Relaxed structures from a DFT study of GaCl3 adsorbed on Si(100)-(2×1), with one OH and one H on each dimer, and every OH on the same side of the row

They can include metastable forms and reference structures, such as a clean host or a free molecule. Learned potentials proposed many of the starting structures, and made any amorphous part.

A slab (Cl3GaH24O4Si56), relaxed in r2SCAN+rVV10 with the first 32 atoms held:
88
Lattice="10.8715 0 0 0 10.8715 0 0 0 32" pbc="T T F"
H 0.806 0.806 5.006
H 6.239 0.804 5
H 1.912 1.912 5.006
H 7.35 1.914 5
H 3.524 3.524 5.006
H 8.957 3.522 5
H 4.63 4.63 5.006
H 10.068 4.632 5
H 0.804 6.239 5
H 6.242 6.242 5.006
H 7.348 7.348 5.006
H 1.914 7.35 5
H 3.522 8.957 5
H 8.959 8.959 5.006
H 4.632 10.068 5
H 10.066 10.066 5.006
Si 0 0 5.928
Si 5.436 0 5.928
Si 2.718 2.718 5.928
Si 8.154 2.718 5.928
Si 0 5.436 5.928
Si 5.436 5.436 5.928
Si 2.718 8.154 5.928
Si 8.154 8.154 5.928
Si 4.077 1.359 7.287
Si 9.513 1.359 7.287
Si 1.359 4.077 7.287
Si 6.795 4.077 7.287
Si 4.077 6.795 7.287
Si 9.513 6.795 7.287
Si 1.359 9.513 7.287
Si 6.795 9.513 7.287
Si 8.133 0.026 8.643
Si 5.46 2.711 8.644
Si 10.848 2.737 8.645
Si 8.168 5.403 8.643
Si 2.698 5.463 8.646
Si 0.037 8.136 8.64
Si 5.41 8.174 8.644
Si 2.729 10.843 8.645
Si 1.343 1.345 9.929
Si 4.085 4.096 9.932
Si 6.773 6.772 9.919
Si 9.537 9.528 9.909
Si 6.8 1.375 10.073
Si 9.507 4.07 10.081
Si 1.374 6.808 10.086
Si 4.061 9.5 10.08
Si 2.745 2.687 11.205
Si 8.206 8.105 11.165
Si 10.859 0.004 11.292
Si 5.414 5.457 11.305
Si 5.423 0.01 11.433
Si 0.012 5.433 11.45
Si 8.154 2.717 11.502
Si 2.722 8.153 11.526
Si 1.442 3.981 12.64
Si 6.897 9.427 12.558
Si 4.015 1.42 12.722
Si 9.465 6.855 12.706
Si 9.561 1.298 12.806
Si 6.723 4.147 12.751
Si 1.295 9.594 12.77
Si 4.112 6.728 12.855
Si 7.687 5.935 13.941
Si 6.032 7.684 13.854
Si 10.365 8.643 13.946
Si 8.604 10.294 13.906
Si 2.218 0.533 13.958
Si 0.52 2.259 13.956
Si 4.939 3.2 13.955
Si 3.166 4.843 13.981
H 5.298 2.801 15.348
H 2.602 0.216 15.362
H 8.056 5.63 15.352
H 10.664 8.267 15.359
O 5.851 8.434 15.414
O 7.819 10.426 15.396
O 0.12 2.785 15.472
O 2.458 4.97 15.475
H 6.49 9.171 15.577
H 0.709 3.467 15.822
H 3.027 5.305 16.184
H 8.299 10.771 16.157
Cl 2.751 8.237 16.259
Ga 4.761 7.913 16.943
Cl 5.175 5.785 17.052
Cl 5.555 9.168 18.468

A slab (Cl3GaH24O4Si56), relaxed in r2SCAN+rVV10 with the first 32 atoms held:
88
Lattice="10.8715 0 0 0 10.8715 0 0 0 32" pbc="T T F"
H 0.806 0.806 5.006
H 6.239 0.804 5
H 1.912 1.912 5.006
H 7.35 1.914 5
H 3.524 3.524 5.006
H 8.957 3.522 5
H 4.63 4.63 5.006
H 10.068 4.632 5
H 0.804 6.239 5
H 6.242 6.242 5.006
H 7.348 7.348 5.006
H 1.914 7.35 5
H 3.522 8.957 5
H 8.959 8.959 5.006
H 4.632 10.068 5
H 10.066 10.066 5.006
Si 0 0 5.928
Si 5.436 0 5.928
Si 2.718 2.718 5.928
Si 8.154 2.718 5.928
Si 0 5.436 5.928
Si 5.436 5.436 5.928
Si 2.718 8.154 5.928
Si 8.154 8.154 5.928
Si 4.077 1.359 7.287
Si 9.513 1.359 7.287
Si 1.359 4.077 7.287
Si 6.795 4.077 7.287
Si 4.077 6.795 7.287
Si 9.513 6.795 7.287
Si 1.359 9.513 7.287
Si 6.795 9.513 7.287
Si 8.13 0.019 8.645
Si 5.45 2.686 8.643
Si 10.852 2.745 8.646
Si 8.19 5.418 8.64
Si 2.692 5.456 8.644
Si 0.011 8.125 8.645
Si 5.415 8.18 8.643
Si 2.742 10.865 8.645
Si 1.368 1.378 9.932
Si 4.055 4.054 9.919
Si 6.819 6.811 9.909
Si 9.496 9.498 9.929
Si 6.789 1.352 10.081
Si 9.527 4.09 10.085
Si 1.343 6.782 10.08
Si 4.082 9.528 10.073
Si 5.487 5.388 11.165
Si 0.027 10.841 11.205
Si 2.696 2.739 11.305
Si 8.141 8.158 11.292
Si 8.165 2.715 11.449
Si 2.705 8.164 11.434
Si 5.436 -0.001 11.502
Si 0.004 5.436 11.525
Si 9.595 1.263 12.64
Si 4.179 6.709 12.558
Si 6.747 4.137 12.706
Si 1.297 9.574 12.723
Si 4.005 1.429 12.751
Si 9.448 6.876 12.769
Si 6.843 9.453 12.806
Si 1.394 4.01 12.855
Si 4.968 3.217 13.941
Si 3.314 4.966 13.855
Si 7.647 5.925 13.946
Si 5.886 7.577 13.906
Si 2.221 0.483 13.955
Si 0.447 2.126 13.981
Si 10.372 8.686 13.958
Si 8.674 10.413 13.956
H 2.579 0.084 15.348
H 5.337 2.913 15.352
H 7.946 5.549 15.358
O 3.133 5.716 15.414
O 5.102 7.707 15.397
H 10.756 8.369 15.362
O 8.275 0.067 15.473
O 10.61 2.256 15.474
H 3.773 6.453 15.577
H 8.864 0.75 15.822
H 0.306 2.592 16.183
H 5.582 8.05 16.157
Cl 0.034 5.524 16.267
Ga 2.046 5.197 16.945
Cl 2.455 3.067 17.051
Cl 2.847 6.448 18.469

A slab (Cl3GaH24O4Si56), relaxed in r2SCAN+rVV10 with the first 32 atoms held:
88
Lattice="10.8715 0 0 0 10.8715 0 0 0 32" pbc="T T F"
H 0.806 0.806 5.006
H 6.239 0.804 5
H 1.912 1.912 5.006
H 7.35 1.914 5
H 3.524 3.524 5.006
H 8.957 3.522 5
H 4.63 4.63 5.006
H 10.068 4.632 5
H 0.804 6.239 5
H 6.242 6.242 5.006
H 7.348 7.348 5.006
H 1.914 7.35 5
H 3.522 8.957 5
H 8.959 8.959 5.006
H 4.632 10.068 5
H 10.066 10.066 5.006
Si 0 0 5.928
Si 5.436 0 5.928
Si 2.718 2.718 5.928
Si 8.154 2.718 5.928
Si 0 5.436 5.928
Si 5.436 5.436 5.928
Si 2.718 8.154 5.928
Si 8.154 8.154 5.928
Si 4.077 1.359 7.287
Si 9.513 1.359 7.287
Si 1.359 4.077 7.287
Si 6.795 4.077 7.287
Si 4.077 6.795 7.287
Si 9.513 6.795 7.287
Si 1.359 9.513 7.287
Si 6.795 9.513 7.287
Si 8.134 0.027 8.646
Si 5.472 2.701 8.64
Si 10.845 2.738 8.644
Si 8.164 5.407 8.645
Si 2.697 5.462 8.643
Si 0.024 8.147 8.644
Si 5.412 8.173 8.645
Si 2.732 10.839 8.643
Si 1.337 1.337 9.919
Si 4.101 4.093 9.91
Si 6.778 6.781 9.928
Si 9.521 9.532 9.932
Si 6.809 1.372 10.086
Si 9.496 4.064 10.08
Si 1.364 6.811 10.073
Si 4.071 9.506 10.08
Si 2.769 2.67 11.165
Si 8.181 8.123 11.204
Si 10.849 0.022 11.305
Si 5.423 5.44 11.292
Si 10.858 5.446 11.433
Si 5.447 10.869 11.449
Si 8.157 2.718 11.526
Si 2.718 8.153 11.501
Si 1.461 3.991 12.557
Si 6.877 9.417 12.639
Si 4.028 1.419 12.706
Si 9.45 6.856 12.722
Si 6.73 4.159 12.77
Si 4.125 6.735 12.806
Si 1.287 9.583 12.75
Si 9.547 1.292 12.855
Si 2.25 0.5 13.941
Si 0.595 2.249 13.854
Si 4.928 3.208 13.946
Si 3.167 4.86 13.905
Si 7.653 5.97 13.959
Si 5.955 7.696 13.955
Si 10.375 8.636 13.955
Si 8.601 10.278 13.981
H 10.732 8.237 15.348
H 2.617 0.195 15.352
H 5.225 2.833 15.359
O 0.413 2.999 15.412
O 2.382 4.991 15.396
H 8.037 5.655 15.362
O 5.555 8.222 15.472
O 7.894 10.403 15.476
H 1.052 3.736 15.577
H 6.145 8.903 15.822
Cl 8.179 2.803 16.238
H 2.862 5.337 16.156
H 8.464 10.738 16.184
Ga 10.186 2.486 16.937
Cl 10.601 0.359 17.06
Cl 0.096 3.751 18.46

A slab (Cl3GaH24O4Si56), relaxed in r2SCAN+rVV10 with the first 32 atoms held:
88
Lattice="10.8715 0 0 0 10.8715 0 0 0 32" pbc="T T F"
H 0.806 0.806 5.006
H 6.239 0.804 5
H 1.912 1.912 5.006
H 7.35 1.914 5
H 3.524 3.524 5.006
H 8.957 3.522 5
H 4.63 4.63 5.006
H 10.068 4.632 5
H 0.804 6.239 5
H 6.242 6.242 5.006
H 7.348 7.348 5.006
H 1.914 7.35 5
H 3.522 8.957 5
H 8.959 8.959 5.006
H 4.632 10.068 5
H 10.066 10.066 5.006
Si 0 0 5.928
Si 5.436 0 5.928
Si 2.718 2.718 5.928
Si 8.154 2.718 5.928
Si 0 5.436 5.928
Si 5.436 5.436 5.928
Si 2.718 8.154 5.928
Si 8.154 8.154 5.928
Si 4.077 1.359 7.287
Si 9.513 1.359 7.287
Si 1.359 4.077 7.287
Si 6.795 4.077 7.287
Si 4.077 6.795 7.287
Si 9.513 6.795 7.287
Si 1.359 9.513 7.287
Si 6.795 9.513 7.287
Si 8.134 0.026 8.644
Si 5.463 2.703 8.644
Si 10.847 2.74 8.642
Si 8.17 5.407 8.644
Si 2.697 5.462 8.646
Si 0.027 8.139 8.644
Si 5.412 8.171 8.642
Si 2.734 10.845 8.644
Si 1.34 1.345 9.922
Si 4.088 4.088 9.925
Si 6.786 6.783 9.924
Si 9.522 9.525 9.923
Si 6.806 1.371 10.079
Si 9.509 4.072 10.079
Si 1.364 6.803 10.081
Si 4.07 9.501 10.073
Si 2.729 2.7 11.203
Si 8.179 8.13 11.206
Si 10.859 0.008 11.282
Si 5.427 5.445 11.284
Si 5.453 10.854 11.439
Si 8.174 2.708 11.504
Si 10.868 5.439 11.458
Si 2.721 8.151 11.498
Si 3.998 1.376 12.679
Si 1.424 3.986 12.659
Si 6.775 4.171 12.748
Si 9.449 6.864 12.719
Si 6.885 9.422 12.654
Si 1.288 9.581 12.744
Si 9.578 1.29 12.811
Si 4.141 6.741 12.795
Si 4.892 3.24 13.776
Si 3.155 4.914 13.94
Si 2.224 0.5 13.951
Si 0.539 2.24 13.971
Si 7.662 5.982 13.971
Si 5.954 7.704 13.968
Si 10.365 8.65 13.951
Si 8.616 10.326 13.967
H 5.183 2.715 15.222
H 2.638 0.145 15.34
H 10.725 8.261 15.346
H 8.081 5.633 15.355
O 0.172 2.736 15.504
O 2.57 5.087 15.48
O 5.519 8.241 15.469
O 8.002 10.542 15.49
H 8.118 0.529 15.922
H 0.752 3.413 15.872
H 6.094 8.913 15.855
H 3.224 5.317 16.157
Cl 8.005 2.76 16.393
Ga 5.921 3.106 16.786
Cl 5.427 5.188 17.033
Cl 4.875 1.665 17.944
